Relaxed surfaces of GeNi5Te2 (I4/mmm)

Miller indices refer to the conventional cell with roughly a = 3.6 Å, c = 19.6 Å. A slab's termination, or an adsorbate's site, needn't be the most stable one. Unless it was free, the lattice is the bulk crystal's, which may come from another functional.

A (001) slab (2 Ge, 10 Ni and 4 Te atoms), relaxed in r2SCAN:
16
Lattice="3.5967 0 0 0 3.5967 0 0 0 31.5295" pbc="T T F"
Te 0 0 7.16
Ni 1.798 0 8.912
Ni 0 1.798 8.912
Ge 0 0 10.665
Ni 1.798 1.798 10.686
Ni 1.798 0 12.44
Ni 0 1.798 12.44
Te 0 0 14.188
Te 1.798 1.798 17.342
Ni 1.798 0 19.09
Ni 0 1.798 19.09
Ni 0 0 20.844
Ge 1.798 1.798 20.865
Ni 1.798 0 22.617
Ni 0 1.798 22.617
Te 1.798 1.798 24.37
